Relaxed structures: I4/mmm Hf3Te2(001) on Fm-3m Fe3Al(100)

5 cells of Hf3Te2(001) on 4 of Fe3Al(100), with [120] along [011]; the film is strained by −1.1% and −1.1% in the plane and +0.9% along its normal. The learned potential PET-MAD placed the film on the substrate, for up to three pairs of terminations. DFT then relaxed up to 6 Å on each side of the interface, with the rest of the substrate held and the rest of the film rigid, and the same atoms of each slab alone.

The interface (16 Al, 48 Fe, 30 Hf and 20 Te atoms), relaxed in r2SCAN+rVV10:
114
Lattice="8.1382 0 0 0 8.1382 0 0 0 40.96" pbc="T T F"
Fe 0 0 6.738
Fe 4.069 0 6.738
Al 2.035 2.035 6.738
Al 6.104 2.035 6.738
Fe 0 4.069 6.738
Fe 4.069 4.069 6.738
Al 2.035 6.104 6.738
Al 6.104 6.104 6.738
Fe 2.035 0 8.176
Fe 6.104 0 8.176
Fe 0 2.035 8.176
Fe 4.069 2.035 8.176
Fe 2.035 4.069 8.176
Fe 6.104 4.069 8.176
Fe 0 6.104 8.176
Fe 4.069 6.104 8.176
Al 0 0 9.615
Al 4.069 0 9.615
Fe 2.035 2.035 9.615
Fe 6.104 2.035 9.615
Al 0 4.069 9.615
Al 4.069 4.069 9.615
Fe 2.035 6.104 9.615
Fe 6.104 6.104 9.615
Fe 2.035 0 11.054
Fe 6.104 0 11.054
Fe 0 2.035 11.054
Fe 4.069 2.035 11.054
Fe 2.035 4.069 11.054
Fe 6.104 4.069 11.054
Fe 0 6.104 11.054
Fe 4.069 6.104 11.054
Fe 4.077 0.002 12.535
Al 2.035 2.034 12.507
Fe 4.067 4.077 12.535
Fe 8.13 4.067 12.535
Al 6.104 6.104 12.486
Fe 0.002 8.13 12.535
Al 6.104 2.035 12.556
Al 2.034 6.104 12.556
Fe 2.054 0.031 14.003
Fe 0.031 2.015 14.002
Fe 4.038 2.055 14.003
Fe 2.015 4.037 14.002
Fe 6.089 4.131 14.009
Fe 4.13 6.119 14.008
Fe 8.077 6.088 14.008
Fe 6.119 8.077 14.008
Fe 6.104 2.034 15.351
Fe 2.035 6.102 15.351
Fe 2.035 2.034 15.46
Al 4.072 4.115 15.472
Al 8.094 4.073 15.472
Al 4.115 8.135 15.471
Al 8.133 8.093 15.471
Fe 6.104 6.104 15.627
Fe 8.025 1.967 16.924
Fe 4.183 2.102 16.923
Fe 1.966 4.182 16.926
Fe 2.101 8.024 16.921
Fe 6.099 0.271 17.103
Fe 6.107 3.797 17.102
Fe 0.273 6.109 17.102
Fe 3.8 6.102 17.103
Te 6.109 6.106 18.917
Te 4.516 1.226 19.297
Te 7.702 2.852 19.297
Te 2.853 4.514 19.297
Te 1.228 7.7 19.297
Hf 6.921 0.386 20.566
Hf 2.04 2.038 20.575
Hf 5.298 3.69 20.568
Hf 0.388 5.296 20.567
Hf 3.692 6.919 20.567
Hf 6.109 6.108 22.242
Hf 4.485 1.234 22.297
Hf 7.733 2.842 22.297
Hf 2.844 4.483 22.297
Hf 1.235 7.731 22.297
Hf 6.923 0.41 23.992
Hf 2.04 2.038 23.992
Hf 5.295 3.666 23.992
Hf 0.412 5.293 23.992
Hf 3.667 6.921 23.992
Te 4.479 1.223 25.321
Te 7.734 2.851 25.321
Te 2.851 4.478 25.321
Te 6.107 6.106 25.321
Te 1.224 7.734 25.321
Te 6.92 0.41 28.422
Te 2.038 2.037 28.422
Te 5.293 3.665 28.422
Te 0.41 5.293 28.422
Te 3.665 6.92 28.422
Hf 4.482 1.223 29.752
Hf 7.737 2.851 29.752
Hf 2.854 4.479 29.752
Hf 6.109 6.106 29.752
Hf 1.226 7.734 29.752
Hf 6.924 0.408 31.467
Hf 2.041 2.036 31.467
Hf 5.296 3.664 31.467
Hf 0.413 5.291 31.467
Hf 3.668 6.919 31.467
Hf 4.483 1.223 33.165
Hf 7.738 2.851 33.165
Hf 2.855 4.479 33.165
Hf 6.11 6.106 33.165
Hf 1.228 7.734 33.165
Te 6.924 0.408 34.499
Te 2.042 2.036 34.499
Te 5.297 3.664 34.499
Te 0.414 5.291 34.499
Te 3.669 6.919 34.499

The strained slab of I4/mmm Hf3Te2(001) alone (30 Hf and 20 Te atoms), relaxed in r2SCAN+rVV10:
50
Lattice="8.1382 0 0 0 8.1382 0 0 0 28.8" pbc="T T F"
Te 4.482 1.226 6.758
Te 7.737 2.854 6.758
Te 2.854 4.482 6.758
Te 6.11 6.109 6.758
Te 1.227 7.737 6.758
Hf 6.924 0.412 8.113
Hf 2.041 2.04 8.114
Hf 5.296 3.668 8.114
Hf 0.413 5.296 8.114
Hf 3.668 6.923 8.114
Hf 4.482 1.227 9.805
Hf 7.737 2.854 9.805
Hf 2.854 4.482 9.805
Hf 6.109 6.109 9.805
Hf 1.226 7.737 9.805
Hf 6.923 0.413 11.522
Hf 2.04 2.041 11.522
Hf 5.295 3.668 11.522
Hf 0.412 5.296 11.522
Hf 3.668 6.923 11.522
Te 4.479 1.225 12.85
Te 7.735 2.853 12.85
Te 2.852 4.481 12.85
Te 6.107 6.108 12.85
Te 1.224 7.736 12.85
Te 6.921 0.412 15.952
Te 2.038 2.04 15.952
Te 5.293 3.667 15.952
Te 0.41 5.295 15.952
Te 3.666 6.923 15.952
Hf 4.482 1.226 17.282
Hf 7.737 2.853 17.282
Hf 2.854 4.481 17.282
Hf 6.11 6.109 17.282
Hf 1.227 7.736 17.282
Hf 6.924 0.411 18.997
Hf 2.041 2.039 18.997
Hf 5.296 3.666 18.997
Hf 0.413 5.294 18.997
Hf 3.669 6.921 18.997
Hf 4.483 1.226 20.694
Hf 7.738 2.853 20.694
Hf 2.856 4.481 20.694
Hf 6.111 6.109 20.694
Hf 1.228 7.736 20.694
Te 6.925 0.411 22.028
Te 2.042 2.039 22.028
Te 5.297 3.666 22.028
Te 0.414 5.294 22.028
Te 3.669 6.921 22.028

The interface (16 Al, 48 Fe, 30 Hf and 20 Te atoms), relaxed in r2SCAN+rVV10:
114
Lattice="8.1382 0 0 0 8.1382 0 0 0 40.96" pbc="T T F"
Fe 2.035 0 6.59
Fe 6.104 0 6.59
Fe 0 2.035 6.59
Fe 4.069 2.035 6.59
Fe 2.035 4.069 6.59
Fe 6.104 4.069 6.59
Fe 0 6.104 6.59
Fe 4.069 6.104 6.59
Al 0 0 8.029
Al 4.069 0 8.029
Fe 2.035 2.035 8.029
Fe 6.104 2.035 8.029
Al 0 4.069 8.029
Al 4.069 4.069 8.029
Fe 2.035 6.104 8.029
Fe 6.104 6.104 8.029
Fe 2.035 0 9.467
Fe 6.104 0 9.467
Fe 0 2.035 9.467
Fe 4.069 2.035 9.467
Fe 2.035 4.069 9.467
Fe 6.104 4.069 9.467
Fe 0 6.104 9.467
Fe 4.069 6.104 9.467
Fe 0 0 10.906
Fe 4.069 0 10.906
Al 2.035 2.035 10.906
Al 6.104 2.035 10.906
Fe 0 4.069 10.906
Fe 4.069 4.069 10.906
Al 2.035 6.104 10.906
Al 6.104 6.104 10.906
Fe 2.038 0.002 12.358
Fe 0.003 2.031 12.351
Fe 4.071 2.03 12.359
Fe 2.039 4.072 12.351
Fe 6.1 4.066 12.351
Fe 4.068 6.106 12.358
Fe 8.135 6.109 12.351
Fe 6.099 8.137 12.359
Al 0.001 0.001 13.797
Fe 2.038 2.034 13.784
Fe 6.105 2.031 13.784
Al 0.001 4.071 13.778
Al 4.07 4.069 13.797
Fe 2.034 6.107 13.785
Fe 6.101 6.102 13.785
Al 4.067 8.136 13.816
Fe 6.117 0.007 15.241
Fe 4.062 2.047 15.241
Fe 8.134 2.044 15.231
Fe 2.028 4.065 15.231
Fe 6.112 4.072 15.231
Fe 0.003 6.098 15.231
Fe 4.079 6.088 15.246
Fe 2.02 8.129 15.246
Fe 0.002 4.069 16.514
Fe 4.071 8.137 16.538
Fe 8.136 0.002 16.597
Al 2.031 2.013 16.622
Al 6.081 2.036 16.627
Fe 4.073 4.066 16.597
Al 2.057 6.096 16.624
Al 6.111 6.126 16.63
Te 7.356 1.568 19.199
Te 2.474 3.182 19.21
Te 5.752 4.83 19.203
Te 0.865 6.428 19.214
Te 4.112 8.073 19.241
Hf 1.667 0.742 20.581
Hf 4.921 2.378 20.579
Hf 0.042 3.999 20.573
Hf 3.305 5.626 20.582
Hf 6.557 7.265 20.579
Hf 7.359 1.562 22.27
Hf 2.482 3.179 22.273
Hf 5.744 4.824 22.269
Hf 0.867 6.438 22.273
Hf 4.112 8.073 22.282
Hf 1.671 0.746 23.984
Hf 4.926 2.374 23.984
Hf 0.043 4.002 23.984
Hf 3.299 5.629 23.984
Hf 6.554 7.257 23.984
Te 7.365 1.559 25.312
Te 2.483 3.187 25.312
Te 5.738 4.814 25.312
Te 0.855 6.442 25.312
Te 4.11 8.069 25.312
Te 1.669 0.745 28.414
Te 4.924 2.373 28.414
Te 0.041 4.001 28.414
Te 3.296 5.628 28.414
Te 6.552 7.256 28.414
Hf 7.368 1.559 29.744
Hf 2.485 3.187 29.744
Hf 5.741 4.814 29.744
Hf 0.858 6.442 29.744
Hf 4.113 8.07 29.744
Hf 1.672 0.744 31.459
Hf 4.927 2.372 31.459
Hf 0.044 4 31.459
Hf 3.3 5.627 31.459
Hf 6.555 7.255 31.459
Hf 7.369 1.559 33.156
Hf 2.486 3.187 33.156
Hf 5.742 4.814 33.156
Hf 0.859 6.442 33.156
Hf 4.114 8.07 33.156
Te 1.673 0.744 34.49
Te 4.928 2.372 34.49
Te 0.045 4 34.49
Te 3.3 5.627 34.49
Te 6.556 7.255 34.49
